Relaxed structures from a DFT study of N on Ga's site in GaN (P63mc)

They can include metastable forms, forms that only their symmetry keeps from distorting, and reference structures, such as a clean host or a free molecule. Many lattices were held, and may come from another functional. Learned potentials proposed many of the starting structures, and made any amorphous part.

A supercell with the defect (35 Ga and 37 N atoms, charge +2), relaxed in r2SCAN:
72
Lattice="-7.9599 2.7574 5.1846 7.9599 -2.7574 5.1846 4.7759 8.2721 5.1846" pbc="T T T"
N 0.002 1.821 1.962
Ga -1.579 0.889 2.593
Ga 1.596 0.928 2.599
N 6.377 -1.849 4.548
N 1.594 0.929 4.525
N -1.573 0.851 4.58
N 4.775 0.912 4.551
N 3.135 3.647 4.551
N -3.184 3.657 4.554
N -0.036 3.672 4.563
Ga 4.749 4.503 5.133
Ga 3.08 7.371 5.133
Ga 4.771 -0.919 5.205
Ga -3.133 1.818 5.185
Ga 0.008 1.824 5.186
Ga 3.176 1.803 5.213
Ga 6.358 1.824 5.203
Ga -1.618 4.611 5.196
Ga 1.55 4.571 5.222
N -3.126 1.778 7.14
N 0.001 1.84 7.137
N -4.748 4.594 7.124
N 4.777 4.633 7.067
N 7.972 4.589 7.141
N 3.198 7.327 7.069
N -0.008 7.373 7.146
N 6.399 7.356 7.091
N 4.824 -0.93 7.151
N 3.202 1.879 7.154
N 6.352 1.857 7.153
N 1.575 4.599 7.162
N -1.632 4.667 7.151
Ga 1.61 0.894 7.742
Ga 4.797 6.45 7.73
Ga -0.022 9.24 7.741
Ga -1.517 0.906 7.82
Ga 4.766 0.911 7.779
Ga 7.9 0.891 7.797
Ga 9.447 3.578 7.819
Ga -3.167 3.657 7.791
Ga -0.026 3.691 7.784
Ga 3.186 3.7 7.773
Ga 6.339 3.691 7.782
Ga -4.899 6.375 7.819
Ga 1.592 6.439 7.777
Ga 7.993 6.422 7.793
Ga -1.567 6.494 7.824
N -3.519 8.997 9.215
N 1.593 0.952 9.716
N 9.485 3.646 9.738
N -0.019 3.67 9.732
N -1.585 6.439 9.74
N 7.975 6.432 9.717
N 4.824 6.462 9.674
N 0.024 9.174 9.715
N 3.195 3.712 9.75
N 6.308 3.71 9.768
N 1.614 6.434 9.753
Ga -0.001 1.84 10.388
Ga 3.215 1.87 10.353
Ga 1.566 4.583 10.362
Ga 7.915 4.618 10.384
Ga 4.744 4.691 10.36
Ga 3.249 7.28 10.357
Ga 0.015 7.353 10.377
Ga 6.4 7.375 10.418
Ga -1.358 10.246 10.388
N 1.538 4.552 12.317
N 6.459 7.416 12.287
N 4.594 4.926 12.465
N 3.38 7.029 12.463
N 4.228 6.116 13.118

A supercell with the defect (35 Ga and 37 N atoms, charge +2), relaxed in HSE06:
72
Lattice="-7.9599 2.7574 5.1846 7.9599 -2.7574 5.1846 4.7759 8.2721 5.1846" pbc="T T T"
N 0.003 1.82 1.964
Ga -1.577 0.889 2.591
Ga 1.596 0.93 2.604
N 6.38 -1.85 4.549
N 1.595 0.929 4.527
N -1.568 0.85 4.581
N 4.776 0.913 4.553
N 3.131 3.643 4.55
N -3.183 3.659 4.557
N -0.038 3.67 4.564
Ga 4.745 4.49 5.129
Ga 3.066 7.374 5.129
Ga 4.771 -0.917 5.208
Ga -3.121 1.818 5.185
Ga 0.01 1.823 5.188
Ga 3.174 1.801 5.214
Ga 6.36 1.822 5.202
Ga -1.617 4.612 5.195
Ga 1.547 4.569 5.22
N -3.125 1.78 7.142
N 0.004 1.839 7.14
N -4.749 4.596 7.125
N 4.777 4.634 7.062
N 7.97 4.589 7.141
N 3.199 7.327 7.065
N -0.008 7.373 7.148
N 6.405 7.358 7.099
N 4.829 -0.929 7.153
N 3.205 1.882 7.155
N 6.352 1.857 7.153
N 1.575 4.6 7.16
N -1.63 4.666 7.152
Ga 1.616 0.893 7.743
Ga 4.799 6.45 7.725
Ga -0.019 9.241 7.742
Ga -1.516 0.918 7.824
Ga 4.766 0.912 7.779
Ga 7.898 0.89 7.797
Ga 9.438 3.574 7.819
Ga -3.168 3.662 7.792
Ga -0.021 3.69 7.784
Ga 3.185 3.701 7.769
Ga 6.337 3.691 7.779
Ga -4.906 6.373 7.819
Ga 1.593 6.438 7.775
Ga 7.998 6.419 7.798
Ga -1.557 6.488 7.826
N -3.558 8.976 9.189
N 1.6 0.955 9.72
N 9.478 3.645 9.737
N -0.018 3.669 9.733
N 3.193 3.717 9.748
N -1.586 6.441 9.739
N 7.979 6.43 9.72
N 4.824 6.463 9.669
N 0.03 9.178 9.72
N 6.306 3.711 9.769
N 1.611 6.435 9.752
Ga 3.248 7.277 10.348
Ga 0.003 1.839 10.39
Ga 3.221 1.88 10.353
Ga 1.565 4.584 10.363
Ga 7.911 4.617 10.384
Ga 4.742 4.695 10.351
Ga 0.015 7.356 10.378
Ga 6.403 7.375 10.418
Ga -1.313 10.271 10.413
N 1.532 4.55 12.32
N 6.48 7.426 12.282
N 4.579 4.929 12.458
N 3.373 7.015 12.458
N 4.193 6.096 13.112

A supercell with the defect (35 Ga and 37 N atoms, charge +2), relaxed in PBEsol:
72
Lattice="-7.9599 2.7574 5.1846 7.9599 -2.7574 5.1846 4.7759 8.2721 5.1846" pbc="T T T"
N 0.002 1.822 1.962
Ga -1.579 0.889 2.592
Ga 1.595 0.929 2.6
N 6.377 -1.848 4.549
N 1.593 0.929 4.526
N -1.574 0.852 4.579
N 4.775 0.911 4.552
N 3.134 3.646 4.551
N -3.184 3.658 4.553
N -0.036 3.672 4.562
Ga 4.749 4.507 5.13
Ga 3.084 7.369 5.13
Ga 4.771 -0.92 5.206
Ga -3.134 1.819 5.185
Ga 0.007 1.824 5.186
Ga 3.176 1.802 5.213
Ga 6.358 1.823 5.202
Ga -1.618 4.611 5.195
Ga 1.55 4.571 5.222
N -3.127 1.778 7.14
N 0.002 1.839 7.137
N -4.747 4.593 7.124
N 4.777 4.633 7.066
N 7.972 4.589 7.14
N -1.631 4.665 7.15
N 3.197 7.327 7.068
N -0.008 7.374 7.146
N 6.4 7.357 7.095
N 4.824 -0.93 7.152
N 3.201 1.878 7.154
N 6.353 1.857 7.152
N 1.575 4.598 7.161
Ga 1.611 0.893 7.742
Ga 4.796 6.449 7.731
Ga -0.022 9.241 7.741
Ga -1.518 0.908 7.821
Ga 4.766 0.911 7.778
Ga 7.901 0.892 7.798
Ga 9.445 3.578 7.82
Ga -3.166 3.657 7.792
Ga -0.024 3.69 7.784
Ga 3.187 3.7 7.771
Ga 6.338 3.691 7.781
Ga -4.899 6.374 7.819
Ga 1.593 6.439 7.776
Ga 7.994 6.422 7.793
Ga -1.565 6.492 7.824
N -3.523 8.996 9.222
N 1.593 0.951 9.715
N 9.484 3.646 9.737
N -0.019 3.67 9.732
N 3.194 3.711 9.749
N -1.585 6.438 9.74
N 7.975 6.432 9.717
N 4.823 6.463 9.675
N 0.023 9.174 9.714
N 6.308 3.71 9.768
N 1.613 6.434 9.753
Ga 0 1.839 10.388
Ga 3.216 1.869 10.354
Ga 1.566 4.583 10.361
Ga 7.915 4.618 10.383
Ga 4.743 4.692 10.361
Ga 3.247 7.28 10.358
Ga 0.014 7.353 10.376
Ga 6.401 7.375 10.418
Ga -1.357 10.246 10.392
N 1.539 4.553 12.316
N 6.458 7.415 12.287
N 4.592 4.931 12.465
N 3.383 7.027 12.464
N 4.232 6.118 13.114

A supercell with the defect (35 Ga and 37 N atoms, charge +2), relaxed in RPBE:
72
Lattice="-7.9599 2.7574 5.1846 7.9599 -2.7574 5.1846 4.7759 8.2721 5.1846" pbc="T T T"
N -0.01 1.823 1.965
Ga -1.595 0.889 2.594
Ga 1.589 0.913 2.576
N 1.586 0.918 4.522
N 4.771 0.911 4.55
N 6.365 -1.847 4.552
N -1.594 0.858 4.581
N -3.192 3.653 4.552
N -0.032 3.676 4.563
N 3.148 3.659 4.554
Ga 4.758 4.533 5.134
Ga 3.116 7.361 5.132
Ga 4.761 -0.923 5.195
Ga -3.175 1.816 5.184
Ga -0.007 1.826 5.177
Ga 3.173 1.806 5.199
Ga 6.355 1.824 5.203
Ga -1.623 4.606 5.194
Ga 1.557 4.573 5.225
N 4.79 -0.933 7.146
N -3.139 1.776 7.14
N -0.013 1.845 7.129
N 3.181 1.853 7.147
N -4.751 4.602 7.13
N 4.777 4.622 7.077
N 7.995 4.583 7.147
N -1.638 4.669 7.15
N 3.196 7.328 7.075
N 6.37 7.342 7.053
N -0.005 7.363 7.141
N 6.351 1.852 7.154
N 1.578 4.593 7.168
Ga 4.788 6.443 7.738
Ga -1.528 0.899 7.818
Ga 1.58 0.907 7.754
Ga 4.762 0.909 7.78
Ga 7.91 0.897 7.798
Ga 9.497 3.586 7.822
Ga -3.172 3.655 7.788
Ga -0.033 3.696 7.783
Ga 3.187 3.685 7.779
Ga 6.352 3.688 7.783
Ga -4.872 6.402 7.818
Ga 1.597 6.436 7.781
Ga 7.968 6.429 7.77
Ga -1.575 6.498 7.825
Ga -0.028 9.213 7.753
N -3.343 9.096 9.295
N 1.571 0.93 9.715
N 9.508 3.649 9.742
N -0.02 3.67 9.732
N -1.585 6.433 9.747
N 7.954 6.436 9.713
N 4.807 6.451 9.685
N -0.008 9.168 9.713
N 3.198 3.693 9.76
N 6.317 3.705 9.768
N 1.618 6.433 9.76
Ga -1.534 10.146 10.293
Ga -0.011 1.84 10.387
Ga 3.192 1.837 10.358
Ga 1.57 4.578 10.359
Ga 7.927 4.613 10.375
Ga 4.749 4.674 10.374
Ga 0.015 7.347 10.381
Ga 3.243 7.291 10.375
Ga 6.377 7.363 10.396
N 1.554 4.56 12.315
N 6.39 7.379 12.304
N 4.659 4.957 12.497
N 3.441 7.066 12.495
N 4.432 6.231 13.095
